Relaxed structures from a DFT study of these cases:
- W on Ga's site with added H near the interface of amorphous SiO2 on amorphous InGaZnO4 (model 2)
- W on Ga's site near the interface of amorphous SiO2 on amorphous InGaZnO4 (model 2)

They can include metastable forms and reference structures, such as a clean host or a free molecule. Learned potentials proposed many of the starting structures, and made any amorphous part.

A periodic cell (Ga19HIn20O150Si35WZn20, charge +4), relaxed in r2SCAN:
246
Lattice="11 0 0 0 11 0 0 0 26.7144" pbc="T T T"
O 7.025 1.311 0.044
In 8.362 5.668 0.013
O 1.333 6.998 0.024
O 3.568 9.063 0.185
O 7.34 3.798 0.527
Zn 10.719 3.437 0.609
O 6.748 6.839 0.694
O 9.662 10.488 0.784
Zn 5.864 0.06 0.865
O 6.806 9.403 0.912
Ga 2.578 10.529 1.108
Zn 2.785 7.59 1.27
O 9.912 7.798 1.307
Zn 2.409 2.619 1.653
O 4.018 6.213 1.716
Zn 0.067 6.269 1.676
O 4.241 0.095 1.806
O 1.452 9.218 1.81
O 1.068 4.195 1.949
Zn 10.571 0.68 2.016
O 9.17 5.34 2.038
O 9.837 2.503 2.131
O 1.557 0.924 2.165
In 8.584 9.166 2.168
In 5.82 6.637 2.537
In 8.02 3.504 2.611
O 1.488 6.81 2.927
O 3.464 3.281 3.07
In 2.881 5.262 3.216
O 6.684 2.079 3.335
O 7.555 7.691 3.39
O 9.05 10.861 3.386
Ga 4.606 10.299 3.48
O 6.908 5.138 3.625
Ga 1.592 8.553 3.582
In 0.137 3.498 3.706
Ga 8.732 6.104 3.748
O 3.538 8.801 3.69
O 6.422 10.242 3.804
Zn 4.893 2.431 4.023
Zn 2.014 0.857 4.122
Ga 7.503 0.711 4.256
O 4.57 6.319 4.394
O 3.892 0.668 4.489
O 9.323 4.164 4.453
O 0.954 10.03 4.636
O 9.998 6.947 4.726
Zn 10.277 0.323 4.828
O 0.505 1.814 4.839
Zn 6.83 8.639 5.007
O 1.633 4.657 5.087
Ga 5.872 5.234 5.261
Ga 3.803 7.754 5.383
O 1.871 7.737 5.491
O 8.674 1.312 5.615
O 4.677 3.74 5.603
O 8.569 9.477 5.889
O 5.059 9.093 5.958
In 0.319 6.198 6.099
O 6.087 1.206 6.246
Ga 2.865 3.689 6.156
O 6.745 6.907 6.155
Ga 1.347 9.344 6.346
In 9.126 3.324 6.408
O 7.144 4.367 6.367
In 4.286 0.217 6.549
O 2.627 1.857 6.544
O 3.976 6.748 7.005
O 10.817 10.893 6.96
Zn 5.976 2.993 7.184
Ga 7.886 5.915 7.216
Zn 7.628 0.859 7.306
Ga 0.932 1.551 7.312
O 9.629 5.363 7.291
O 2.705 9.99 7.315
O 0.011 8.39 7.426
W 9.502 9.56 7.356
O 10.941 3.069 7.457
Zn 5.516 7.782 7.5
O 2.888 4.183 7.923
O 8.065 2.537 8.135
O 8.567 7.963 8.15
O 1.107 6.138 8.191
Ga 3.009 6.015 8.368
H 7.677 8.282 8.384
O 8.509 10.529 8.508
O 4.486 0.664 8.655
Zn 3.274 2.445 8.795
Zn 0.121 4.495 8.818
O 7.176 5.757 8.949
O 1.597 1.327 9.025
O 5.506 3.234 9.016
O 5.622 8.854 9.012
In 3.638 9.761 9.221
Ga 0.652 7.774 9.295
O 2.551 7.838 9.592
O 4.237 5.941 9.793
Ga 8.559 2.667 9.883
Ga 5.72 4.839 9.858
Ga 8.72 6.056 9.973
O 0.249 9.518 10.034
O 9.924 1.476 10.106
O 10.29 6.969 10.209
O 9.363 4.324 10.295
In 5.325 1.498 10.441
Zn 9.67 10.623 10.375
Ga 0.67 1.929 10.468
O 3.603 2.62 10.741
O 0.964 3.79 10.718
In 6.688 8.821 10.763
O 7.325 2.079 11.144
O 3.369 10.48 11.115
Ga 3.609 7.086 11.213
O 7.841 7.06 11.256
O 5.912 10.693 11.373
Ga 2.671 3.874 11.608
O 8.506 9.682 11.569
O 6.025 4.748 11.659
In 1.447 10.041 11.694
Zn 10.527 4.565 12.012
O 5.217 7.88 11.999
O 0.823 1.05 12.055
O 2.962 5.616 12.214
In 9.595 7.909 12.318
O 2.593 8.203 12.371
In 7.365 0.334 12.668
Zn 6.962 3.372 12.676
O 10.735 6.26 12.828
In 6.686 6.305 12.904
In 4.18 9.664 12.953
O 0.167 9.11 13.232
Zn 1.414 6.929 13.257
O 2.512 3.34 13.352
O 6.053 1.947 13.546
O 8.096 4.703 13.547
O 10.326 3.414 13.647
O 8.927 0.689 13.831
O 2.322 10.492 13.81
In 0.917 2.002 13.898
O 8.118 7.552 13.861
O 5.612 10.555 14.164
In 3.388 4.949 14.296
O 5.202 6.126 14.41
Si 1.013 9.817 14.468
Si 9.174 4.071 14.631
Si 5.528 1.063 14.821
O 0.085 0.042 15.016
O 2.113 6.394 15.1
Si 9.438 10.971 15.164
O 4.037 1.476 15.27
O 8.868 9.485 15.324
Si 8.089 8.088 15.399
O 8.282 3.008 15.457
O 3.929 8.197 15.493
O 1.574 2.493 15.722
Si 5.202 7.19 15.684
O 1.31 8.791 15.657
O 9.837 5.033 15.763
O 6.502 8.108 15.758
Si 2.444 7.707 16.029
O 6.525 1.199 16.086
Si 3.075 2.383 16.197
O 3.824 3.936 16.18
O 9.107 0.759 16.515
Si 7.937 1.863 16.543
O 8.795 7.229 16.535
O 4.961 6.217 16.945
Si 9.373 5.838 17.107
Si 4.598 4.723 17.449
O 2.512 7.551 17.609
O 3.09 1.924 17.717
O 5.904 3.905 17.818
O 8.218 5.057 17.913
O 7.944 2.418 18.044
O 10.535 6.184 18.168
O 0.691 0.783 18.456
Si 7.365 3.839 18.525
O 3.61 4.785 18.692
Si 1.956 1.766 18.855
Si 2.542 7.928 19.193
O 1.346 3.19 19.305
O 9.81 9.786 19.294
O 2.952 9.465 19.462
Si 10.809 0.047 19.614
Si 10.822 6.558 19.73
O 1.099 7.537 19.777
O 2.833 1.085 20.036
O 3.621 7.039 19.978
O 7.311 3.872 20.124
Si 3.757 5.453 20.176
O 9.893 1.137 20.42
O 0.076 5.162 20.533
O 9.652 7.424 20.457
Si 9.248 8.982 20.631
Si 2.515 10.589 20.555
Si 1.212 4.014 20.689
O 0.918 10.487 20.672
O 5.21 5.257 20.787
O 7.659 9.033 21.009
O 2.606 4.76 21.065
Si 6.458 4.447 21.368
Si 9.35 0.574 21.844
O 0.929 2.903 21.842
O 9.775 9.962 21.883
O 7.728 0.527 21.968
O 3.166 10.442 22.003
O 5.859 3.225 22.241
O 7.364 5.441 22.234
Si 7.212 9.99 22.263
O 5.628 9.816 22.39
O 10 1.485 23.021
Si 4.372 10.577 23.034
Si 0.426 2.244 23.203
O 4.865 1.067 23.41
O 8.833 7.372 23.365
O 9.638 4.96 23.452
Si 8.267 5.85 23.491
Si 5.318 2.591 23.591
O 7.831 9.712 23.766
O 1.364 1.182 24.042
O 3.972 3.325 24.2
O 0.448 3.41 24.329
O 0.977 5.951 24.368
Si 8.891 8.639 24.36
O 3.852 9.903 24.413
Si 10.795 4.855 24.534
O 6.486 2.787 24.729
O 10.333 9.174 24.804
O 7.521 5.599 24.883
O 3.204 7.325 24.92
Si 4.015 8.651 25.391
Si 2.102 6.284 25.473
O 5.596 8.306 25.45
Si 1.202 1.239 25.65
Si 3.512 3.457 25.726
O 8.218 8.141 25.799
O 2.823 4.892 25.988
O 10.263 4.889 26.109
O 10.747 1.738 26.255
O 2.375 2.327 26.285
Si 6.411 2.811 26.34
O 1.531 10.792 26.3
Zn 8.933 0.884 26.438
Si 6.775 8.198 26.51
O 4.805 3.065 26.689
In 0.053 8.987 26.702

A periodic cell (Ga19HIn20O150Si35WZn20, charge +3, net moment 1 μB), relaxed in r2SCAN:
246
Lattice="11 0 0 0 11 0 0 0 26.7144" pbc="T T T"
In 8.355 5.694 0.029
O 1.317 7.011 0.028
In 0.03 9.023 0.017
O 7.019 1.351 0.099
O 3.561 9.079 0.184
O 7.309 3.84 0.541
Zn 10.713 3.454 0.591
O 6.725 6.854 0.695
O 9.674 10.52 0.845
Zn 5.875 0.083 0.918
O 6.814 9.426 0.912
Ga 2.563 10.544 1.11
Zn 2.772 7.606 1.277
O 9.875 7.822 1.315
Zn 2.382 2.623 1.661
O 3.99 6.214 1.709
Zn 0.038 6.305 1.694
O 4.229 0.106 1.808
O 1.451 9.214 1.801
O 1.049 4.205 1.93
O 9.162 5.351 2.045
O 9.781 2.506 2.06
Zn 10.558 0.686 2.151
O 1.557 0.922 2.151
In 8.566 9.198 2.219
In 5.79 6.622 2.54
In 7.991 3.495 2.623
O 1.464 6.818 2.936
O 3.459 3.299 3.05
In 2.858 5.271 3.229
O 6.674 2.072 3.377
O 7.526 7.674 3.381
O 9.04 10.884 3.438
Ga 4.597 10.293 3.476
O 6.871 5.123 3.625
Ga 1.598 8.565 3.592
In 0.101 3.546 3.681
O 3.55 8.782 3.659
Ga 8.701 6.096 3.761
O 6.415 10.243 3.773
Zn 4.871 2.438 4.004
Zn 2.011 0.863 4.136
Ga 7.458 0.711 4.359
O 9.281 4.16 4.442
O 4.528 6.288 4.397
O 3.901 0.671 4.491
O 0.99 10.055 4.599
O 0.458 1.826 4.699
O 9.969 6.937 4.741
Zn 10.274 0.307 4.92
Zn 6.784 8.611 4.986
O 1.609 4.657 5.095
Ga 5.832 5.197 5.276
Ga 3.769 7.742 5.386
O 1.855 7.776 5.485
O 4.647 3.688 5.621
O 8.692 1.319 5.663
O 8.49 9.412 5.788
O 5.051 9.062 5.934
In 0.317 6.253 6.128
O 6.687 6.846 6.139
Ga 2.814 3.632 6.154
O 6.162 1.109 6.254
In 9.128 3.315 6.415
O 7.132 4.329 6.361
Ga 1.299 9.418 6.372
In 4.303 0.202 6.543
O 2.548 1.799 6.523
O 10.901 10.823 6.92
O 3.949 6.722 7.002
Zn 6.029 2.918 7.191
Ga 7.859 5.897 7.213
O 9.614 5.345 7.286
W 9.412 9.397 7.262
O 2.758 9.951 7.293
Zn 7.722 0.778 7.375
Ga 0.89 1.453 7.384
O 0.056 8.339 7.42
O 10.928 3.005 7.48
Zn 5.489 7.766 7.485
O 2.863 4.135 7.921
O 8.052 2.52 8.149
O 8.436 7.873 8.101
O 1.109 6.095 8.216
Ga 3.003 5.968 8.363
H 7.595 8.241 8.434
O 4.48 0.668 8.647
O 8.491 10.423 8.554
Zn 3.269 2.424 8.808
Zn 0.132 4.454 8.8
O 5.491 3.207 9.008
O 7.167 5.689 8.954
O 5.572 8.82 9.015
O 1.607 1.292 9.08
In 3.614 9.758 9.214
Ga 0.655 7.777 9.267
O 2.553 7.826 9.598
O 4.22 5.9 9.793
Ga 8.572 2.662 9.885
Ga 5.71 4.807 9.857
Ga 8.716 6.046 9.948
O 9.925 1.468 10.146
O 0.279 9.494 10.083
O 10.263 6.998 10.175
Zn 9.662 10.576 10.218
O 9.375 4.322 10.298
In 5.328 1.489 10.432
Ga 0.666 1.92 10.503
O 0.973 3.781 10.733
In 6.711 8.846 10.72
O 3.617 2.623 10.757
O 7.328 2.09 11.146
O 3.376 10.499 11.107
Ga 3.613 7.093 11.19
O 7.844 7.067 11.229
O 5.923 10.696 11.381
O 8.527 9.7 11.549
Ga 2.681 3.88 11.612
O 6.016 4.75 11.665
In 1.46 10.051 11.713
Zn 10.537 4.58 11.999
O 5.236 7.886 11.968
O 0.848 1.059 12.093
O 2.965 5.629 12.21
In 9.614 7.932 12.263
O 2.625 8.216 12.373
In 7.418 0.35 12.627
Zn 6.955 3.384 12.676
O 10.745 6.279 12.8
In 6.692 6.331 12.875
In 4.214 9.678 12.918
Zn 1.414 6.969 13.247
O 0.197 9.09 13.265
O 2.524 3.361 13.366
O 6.088 1.936 13.547
O 10.329 3.429 13.647
O 8.089 4.714 13.558
O 8.94 0.697 13.847
O 8.14 7.568 13.838
O 2.352 10.49 13.823
In 0.925 2.026 13.912
O 5.622 10.546 14.169
In 3.399 4.983 14.28
O 5.216 6.148 14.401
Si 1.042 9.825 14.483
Si 9.174 4.079 14.628
Si 5.552 1.053 14.813
O 0.106 0.051 15.022
O 2.12 6.42 15.099
Si 9.46 10.973 15.169
O 4.065 1.492 15.264
O 8.899 9.485 15.337
Si 8.11 8.092 15.377
O 8.292 3.013 15.464
O 3.95 8.206 15.517
O 1.594 2.502 15.735
Si 5.226 7.203 15.679
O 6.525 8.123 15.743
O 1.338 8.822 15.697
O 9.848 5.03 15.766
Si 2.463 7.721 16.038
O 6.542 1.191 16.089
Si 3.103 2.399 16.186
O 3.846 3.954 16.171
O 9.127 0.763 16.521
Si 7.95 1.86 16.542
O 8.794 7.221 16.521
O 5.005 6.224 16.942
Si 9.38 5.84 17.103
Si 4.619 4.736 17.441
O 2.533 7.54 17.618
O 3.119 1.938 17.71
O 5.914 3.908 17.831
O 8.236 5.055 17.924
O 7.952 2.417 18.046
O 10.542 6.2 18.162
O 0.711 0.788 18.444
Si 7.378 3.837 18.531
O 3.621 4.807 18.678
Si 1.977 1.773 18.838
Si 2.558 7.93 19.197
O 1.362 3.195 19.29
O 9.829 9.787 19.287
O 2.966 9.468 19.461
Si 10.824 0.054 19.602
Si 10.834 6.564 19.726
O 1.114 7.54 19.779
O 2.851 1.091 20.021
O 3.636 7.046 19.992
O 7.327 3.868 20.132
Si 3.77 5.457 20.168
O 9.902 1.142 20.402
O 0.087 5.163 20.519
O 9.667 7.432 20.457
Si 2.53 10.599 20.548
Si 9.263 8.991 20.628
Si 1.224 4.015 20.677
O 0.933 10.499 20.662
O 5.221 5.247 20.775
O 7.674 9.041 21.002
O 2.617 4.762 21.052
Si 6.469 4.447 21.373
Si 9.362 0.587 21.831
O 0.944 2.901 21.824
O 9.791 9.975 21.873
O 7.74 0.534 21.953
O 3.179 10.459 21.996
O 7.362 5.458 22.232
O 5.872 3.234 22.258
Si 7.223 9.999 22.257
O 5.637 9.83 22.376
O 10.009 1.508 22.998
Si 4.383 10.585 23.032
Si 0.434 2.26 23.195
O 4.876 1.075 23.41
O 9.638 4.974 23.431
O 8.83 7.384 23.367
Si 8.267 5.861 23.494
Si 5.322 2.599 23.606
O 7.839 9.719 23.755
O 1.366 1.199 24.034
O 3.972 3.332 24.202
O 0.46 3.441 24.302
O 0.965 5.98 24.363
Si 8.889 8.647 24.37
O 3.855 9.907 24.402
Si 10.79 4.876 24.523
O 6.482 2.789 24.75
O 10.332 9.169 24.818
O 7.529 5.6 24.884
O 3.195 7.34 24.922
Si 4.011 8.664 25.397
Si 2.086 6.305 25.478
O 5.593 8.322 25.454
Si 1.196 1.249 25.646
Si 3.498 3.471 25.726
O 8.204 8.146 25.797
O 2.807 4.905 25.973
O 10.246 4.902 26.09
O 10.745 1.769 26.223
O 2.368 2.338 26.275
O 1.525 10.801 26.288
Si 6.397 2.836 26.363
Si 6.768 8.218 26.522
Zn 8.949 0.973 26.582
O 4.789 3.089 26.693

A periodic cell (Ga19HIn20O150Si35WZn20, charge +2, net moment 2 μB), relaxed in r2SCAN:
246
Lattice="11 0 0 0 11 0 0 0 26.7144" pbc="T T T"
In 8.371 5.716 0.027
O 1.322 7.018 0.011
In 0.019 9.092 0.026
Zn 8.99 1.138 0.192
O 6.992 1.413 0.156
O 3.584 9.082 0.167
Zn 10.719 3.443 0.53
O 7.243 3.922 0.542
O 6.74 6.88 0.683
Zn 5.904 0.099 0.928
O 6.856 9.451 0.908
O 9.771 10.566 0.979
Ga 2.585 10.544 1.088
Zn 2.768 7.62 1.253
O 9.864 7.821 1.274
Zn 2.376 2.617 1.648
O 9.546 2.405 1.749
O 3.994 6.239 1.692
Zn 0.039 6.318 1.651
O 4.262 0.073 1.803
O 1.486 9.19 1.791
O 1.002 4.167 1.895
O 9.174 5.342 2.045
O 1.665 0.893 2.107
In 8.597 9.213 2.235
Zn 10.631 0.783 2.33
In 5.799 6.631 2.523
In 7.952 3.476 2.591
O 1.437 6.795 2.946
O 3.433 3.311 3.056
In 2.877 5.29 3.207
O 6.656 2.058 3.412
O 7.527 7.666 3.377
Ga 4.574 10.273 3.463
O 8.954 10.848 3.522
O 6.849 5.112 3.614
Ga 1.591 8.558 3.587
In 0.125 3.689 3.726
Ga 8.677 6.084 3.744
O 3.532 8.762 3.689
O 6.369 10.207 3.831
Zn 4.845 2.414 3.982
Zn 1.993 0.883 4.182
O 0.24 1.707 4.176
Ga 7.414 0.689 4.408
O 9.235 4.103 4.409
O 4.511 6.266 4.396
O 3.9 0.652 4.497
O 0.966 10.041 4.614
O 9.944 6.888 4.755
Zn 10.222 0.243 4.978
Zn 6.768 8.582 4.991
O 1.577 4.643 5.097
Ga 5.808 5.165 5.265
Ga 3.748 7.707 5.397
O 1.838 7.757 5.501
O 4.618 3.641 5.628
O 8.682 1.293 5.718
O 8.462 9.353 5.85
O 5.023 9.015 5.979
Ga 2.773 3.56 6.113
O 6.667 6.822 6.146
In 0.298 6.255 6.155
O 6.169 1.065 6.263
O 2.305 1.742 6.29
In 9.08 3.291 6.407
O 7.099 4.3 6.363
Ga 1.284 9.4 6.378
In 4.331 0.108 6.519
O 10.872 10.8 6.948
O 3.934 6.662 7.007
Zn 5.987 2.882 7.187
Ga 7.828 5.864 7.217
O 9.589 5.322 7.308
W 9.396 9.359 7.311
O 2.722 9.967 7.311
Zn 7.717 0.759 7.419
Ga 0.846 1.417 7.442
O 0.052 8.312 7.448
O 10.886 2.974 7.465
Zn 5.462 7.717 7.513
O 2.829 4.041 7.886
O 8.019 2.515 8.173
O 1.112 6.061 8.247
O 8.431 7.83 8.162
Ga 2.992 5.868 8.344
H 7.573 8.191 8.46
O 4.46 0.68 8.621
O 8.475 10.399 8.598
Zn 0.063 4.442 8.78
Zn 3.296 2.423 8.855
O 5.465 3.195 9.013
O 7.147 5.673 8.968
O 5.559 8.812 9.019
O 1.629 1.303 9.095
In 3.603 9.761 9.219
Ga 0.672 7.764 9.293
O 2.556 7.844 9.631
O 4.174 5.846 9.798
Ga 8.578 2.661 9.892
Ga 5.699 4.792 9.868
Ga 8.716 6.058 9.934
O 9.944 1.472 10.131
O 0.278 9.49 10.103
O 10.278 6.985 10.202
Zn 9.668 10.58 10.239
O 9.384 4.327 10.292
In 5.335 1.472 10.433
Ga 0.678 1.93 10.525
In 6.72 8.848 10.713
O 3.626 2.614 10.799
O 0.984 3.783 10.759
O 3.38 10.525 11.111
O 7.341 2.085 11.16
Ga 3.603 7.1 11.18
O 7.853 7.067 11.232
O 5.927 10.69 11.4
Ga 2.692 3.894 11.627
O 8.535 9.703 11.574
O 6.004 4.75 11.678
In 1.468 10.052 11.725
Zn 10.553 4.599 11.995
O 5.237 7.878 11.957
O 0.842 1.058 12.11
O 2.965 5.645 12.226
In 9.624 7.932 12.265
O 2.638 8.231 12.391
In 7.434 0.349 12.637
Zn 6.959 3.386 12.676
O 10.751 6.284 12.832
In 6.693 6.34 12.87
In 4.232 9.693 12.907
Zn 1.419 6.988 13.258
O 0.212 9.091 13.292
O 2.537 3.376 13.385
O 6.111 1.938 13.564
O 10.334 3.436 13.649
O 8.086 4.718 13.57
O 8.144 7.573 13.846
O 2.366 10.505 13.837
O 8.95 0.708 13.866
In 0.936 2.041 13.918
O 5.631 10.548 14.187
In 3.412 5.007 14.283
O 5.231 6.166 14.414
Si 1.06 9.838 14.498
Si 9.18 4.084 14.628
Si 5.567 1.055 14.823
O 0.12 0.061 15.04
O 2.131 6.438 15.115
Si 9.475 10.979 15.182
O 4.08 1.504 15.267
O 8.914 9.491 15.348
Si 8.123 8.1 15.381
O 8.306 3.019 15.477
O 3.967 8.219 15.543
O 1.606 2.511 15.746
Si 5.243 7.218 15.693
O 1.36 8.845 15.722
O 9.858 5.035 15.767
O 6.541 8.138 15.764
O 6.551 1.197 16.106
Si 2.478 7.735 16.053
Si 3.119 2.413 16.184
O 3.863 3.968 16.174
O 9.136 0.765 16.536
O 8.808 7.227 16.526
Si 7.962 1.866 16.551
O 5.03 6.234 16.955
Si 9.396 5.846 17.103
Si 4.636 4.746 17.445
O 2.548 7.54 17.632
O 3.142 1.949 17.708
O 5.929 3.917 17.842
O 8.255 5.063 17.931
O 7.966 2.425 18.055
O 10.563 6.209 18.156
O 0.729 0.796 18.429
Si 7.395 3.847 18.539
O 3.633 4.819 18.677
Si 1.991 1.784 18.827
Si 2.573 7.936 19.207
O 1.376 3.208 19.271
O 9.847 9.791 19.266
O 2.984 9.474 19.463
Si 10.838 0.061 19.584
Si 10.848 6.571 19.721
O 1.128 7.547 19.788
O 2.862 1.101 20.012
O 3.65 7.053 20.004
O 7.347 3.88 20.139
Si 3.782 5.462 20.17
O 9.913 1.149 20.377
O 9.677 7.441 20.441
O 0.098 5.168 20.509
Si 2.542 10.611 20.543
Si 9.275 9.002 20.61
O 0.945 10.506 20.645
Si 1.234 4.018 20.666
O 5.233 5.244 20.771
O 2.625 4.768 21.047
O 7.685 9.056 20.973
Si 6.487 4.461 21.38
Si 9.376 0.6 21.813
O 0.959 2.893 21.797
O 7.754 0.547 21.921
O 9.805 9.987 21.85
O 3.186 10.476 21.991
O 7.369 5.492 22.223
Si 7.234 10.014 22.233
O 5.901 3.246 22.266
O 5.646 9.855 22.338
O 10.025 1.523 22.97
Si 4.398 10.6 23.022
Si 0.451 2.269 23.182
O 4.887 1.09 23.398
O 9.651 4.995 23.397
O 8.856 7.408 23.351
Si 8.286 5.888 23.483
Si 5.333 2.615 23.612
O 7.846 9.727 23.723
O 1.392 1.209 24.002
O 3.977 3.353 24.181
O 0.483 3.471 24.259
O 0.973 6.009 24.332
Si 8.905 8.673 24.358
O 3.877 9.906 24.381
Si 10.802 4.899 24.494
O 6.475 2.804 24.765
O 10.345 9.191 24.809
O 7.553 5.625 24.872
O 3.216 7.344 24.909
O 5.617 8.344 25.444
Si 4.032 8.668 25.384
Si 2.087 6.322 25.459
Si 1.22 1.235 25.621
Si 3.488 3.481 25.706
O 8.217 8.171 25.777
O 2.789 4.912 25.947
O 10.255 4.925 26.055
O 10.792 1.772 26.175
O 2.39 2.329 26.238
O 1.558 10.78 26.244
Si 6.374 2.872 26.38
Si 6.791 8.247 26.517
O 4.765 3.124 26.688

A periodic cell (Ga19HIn20O150Si35WZn20, charge +4), relaxed in r2SCAN:
246
Lattice="11 0 0 0 11 0 0 0 26.7144" pbc="T T T"
In 8.352 5.645 -0.003
O 1.33 6.995 0.005
O 7.022 1.308 0.063
O 3.62 9.083 0.162
O 7.346 3.791 0.544
Zn 10.74 3.451 0.626
O 6.749 6.831 0.673
O 9.664 10.512 0.774
Zn 5.856 0.038 0.852
O 6.812 9.398 0.888
Ga 2.598 10.537 1.071
Zn 2.805 7.596 1.22
O 9.93 7.849 1.331
Zn 2.435 2.623 1.653
O 4.022 6.217 1.686
Zn 0.056 6.295 1.656
O 1.49 9.204 1.737
O 4.236 0.134 1.799
Zn 10.569 0.693 2.021
O 1.093 4.181 1.962
O 9.178 5.37 2.017
O 1.561 0.933 2.135
O 9.863 2.526 2.159
In 8.585 9.207 2.171
In 5.816 6.654 2.521
In 8.043 3.528 2.642
O 1.484 6.804 2.9
O 3.466 3.288 3.093
In 2.884 5.273 3.192
O 6.686 2.131 3.387
O 7.538 7.722 3.356
O 9.06 10.921 3.371
Ga 1.605 8.554 3.513
Ga 4.613 10.342 3.475
O 6.92 5.17 3.621
O 3.564 8.825 3.64
In 0.174 3.492 3.736
Ga 8.737 6.152 3.722
O 6.427 10.286 3.789
Zn 2.037 0.823 4.06
Zn 4.889 2.461 4.066
Ga 7.519 0.745 4.27
O 9.366 4.216 4.439
O 4.547 6.33 4.373
O 3.905 0.687 4.535
O 0.967 10.063 4.46
O 9.968 7.048 4.703
Zn 10.273 0.339 4.853
O 0.594 1.815 4.909
Zn 6.826 8.653 4.983
O 1.628 4.698 5.107
Ga 5.879 5.272 5.26
Ga 3.774 7.791 5.33
O 1.852 7.803 5.429
O 8.707 1.412 5.595
O 4.677 3.79 5.647
O 8.525 9.556 5.762
O 5.053 9.106 5.941
In 0.293 6.276 6.063
O 6.694 6.912 6.117
Ga 2.873 3.764 6.176
Ga 1.258 9.454 6.221
O 6.157 1.173 6.324
In 9.141 3.41 6.426
O 7.153 4.396 6.363
In 4.377 0.156 6.584
O 2.704 1.954 6.668
O 10.903 10.841 6.799
O 3.945 6.796 6.969
Ga 0.914 1.5 7.126
Zn 6.06 2.988 7.191
O 9.628 5.398 7.2
Ga 7.891 5.988 7.195
O 2.671 10.021 7.184
Zn 7.787 0.872 7.303
W 9.405 9.346 7.269
O 0.071 8.413 7.367
O 10.953 3.011 7.466
Zn 5.439 7.818 7.486
O 8.574 7.899 7.874
O 2.743 4.293 7.981
O 8.068 2.579 8.157
O 1.082 6.204 8.167
Ga 2.997 6.19 8.389
H 7.202 8.69 8.454
O 8.689 10.516 8.455
Zn 0.696 4.335 8.642
O 4.371 0.616 8.688
Zn 3.342 2.503 8.697
O 6.302 8.861 8.796
O 7.216 5.726 8.94
O 1.545 1.227 8.977
O 5.41 3.244 8.979
In 2.686 10.347 9.219
Ga 0.634 7.773 9.264
O 2.52 7.836 9.578
O 4.326 6.062 9.725
Ga 5.727 4.851 9.818
Ga 8.553 2.685 9.905
Ga 8.727 6.03 9.998
O 0.498 9.632 9.988
O 10.144 7.206 10.145
O 9.904 1.483 10.166
Zn 9.749 10.584 10.25
In 5.245 1.421 10.44
Ga 0.66 1.906 10.457
O 9.192 4.324 10.524
O 0.964 3.77 10.64
O 3.522 2.579 10.688
In 6.725 8.806 10.814
O 7.258 2.03 11.097
Ga 3.585 7.139 11.162
O 3.278 10.562 11.162
O 7.819 7.031 11.292
O 5.887 10.637 11.414
O 8.579 9.703 11.527
Ga 2.664 3.881 11.572
O 5.963 4.73 11.637
In 1.401 10.042 11.904
Zn 10.482 4.53 12.013
O 5.201 7.892 11.956
O 0.812 1.076 12.082
O 2.964 5.633 12.141
In 9.559 7.902 12.342
O 2.602 8.225 12.387
In 7.398 0.361 12.618
Zn 6.93 3.361 12.615
O 10.764 6.267 12.709
In 6.651 6.27 12.901
In 4.197 9.679 12.915
O 2.459 3.386 13.321
Zn 1.397 6.964 13.261
O 0.159 9.042 13.371
O 6.065 1.922 13.521
O 8.024 4.672 13.578
O 10.285 3.421 13.659
O 8.92 0.677 13.845
In 0.881 2.034 13.916
O 8.099 7.515 13.877
O 2.297 10.461 13.91
O 5.571 10.547 14.183
In 3.353 4.982 14.267
O 5.155 6.162 14.394
Si 9.124 4.062 14.646
Si 0.994 9.807 14.602
Si 5.506 1.063 14.8
O 0.054 0.049 15.075
O 2.076 6.422 15.095
O 4.016 1.53 15.21
Si 9.404 10.956 15.185
O 8.865 9.456 15.311
Si 8.062 8.075 15.407
O 8.283 2.983 15.494
O 3.897 8.201 15.537
O 1.563 2.544 15.717
O 9.796 5.054 15.746
Si 5.179 7.208 15.688
O 6.473 8.135 15.74
O 1.286 8.804 15.807
O 6.474 1.212 16.086
Si 2.426 7.694 16.08
Si 3.072 2.417 16.172
O 3.814 3.969 16.166
O 9.036 0.71 16.542
Si 7.892 1.839 16.564
O 8.735 7.221 16.566
O 4.992 6.219 16.942
Si 9.35 5.834 17.113
Si 4.598 4.734 17.446
O 2.53 7.471 17.649
O 3.091 1.921 17.681
O 5.894 3.901 17.82
O 8.225 5.022 17.925
O 7.905 2.386 18.067
O 10.529 6.189 18.152
O 0.694 0.769 18.432
Si 7.352 3.82 18.536
O 3.61 4.799 18.688
Si 1.961 1.754 18.824
Si 2.543 7.902 19.221
O 1.35 3.176 19.279
O 9.823 9.768 19.28
O 2.954 9.442 19.459
Si 10.815 0.036 19.598
Si 10.816 6.544 19.721
O 1.091 7.525 19.789
O 2.849 1.071 19.993
O 3.614 7.026 20.031
O 7.311 3.86 20.133
Si 3.754 5.436 20.187
O 9.895 1.124 20.4
O 9.644 7.408 20.445
O 0.07 5.14 20.508
Si 2.525 10.586 20.537
Si 9.252 8.97 20.617
Si 1.206 3.991 20.668
O 0.928 10.491 20.657
O 5.204 5.228 20.794
O 7.664 9.024 20.991
O 2.599 4.731 21.059
Si 6.465 4.44 21.377
Si 9.355 0.564 21.827
O 0.921 2.877 21.814
O 7.734 0.517 21.95
O 9.782 9.952 21.866
O 3.175 10.467 21.987
O 7.368 5.456 22.219
Si 7.216 9.982 22.245
O 5.888 3.218 22.26
O 5.631 9.815 22.358
O 10 1.476 23.006
Si 4.385 10.579 23.016
Si 0.425 2.236 23.187
O 4.891 1.059 23.416
O 9.637 4.953 23.441
O 8.852 7.37 23.356
Si 8.273 5.852 23.479
Si 5.338 2.584 23.604
O 7.831 9.7 23.748
O 1.364 1.184 24.031
O 3.987 3.319 24.199
O 0.454 3.41 24.303
Si 8.901 8.639 24.349
O 0.977 5.949 24.35
O 3.864 9.891 24.384
Si 10.798 4.851 24.523
O 6.497 2.782 24.749
O 10.339 9.185 24.789
O 7.519 5.598 24.865
O 3.209 7.327 24.913
O 5.62 8.292 25.416
Si 4.041 8.647 25.367
Si 2.101 6.285 25.456
Si 1.204 1.253 25.641
Si 3.518 3.461 25.721
O 8.237 8.134 25.789
O 2.826 4.895 25.971
O 10.266 4.881 26.098
O 10.753 1.759 26.251
O 2.381 2.334 26.275
O 1.54 10.803 26.276
Zn 8.935 0.91 26.437
Si 6.411 2.807 26.361
Si 6.789 8.19 26.492
O 4.805 3.075 26.696
In 0.052 9.009 26.692
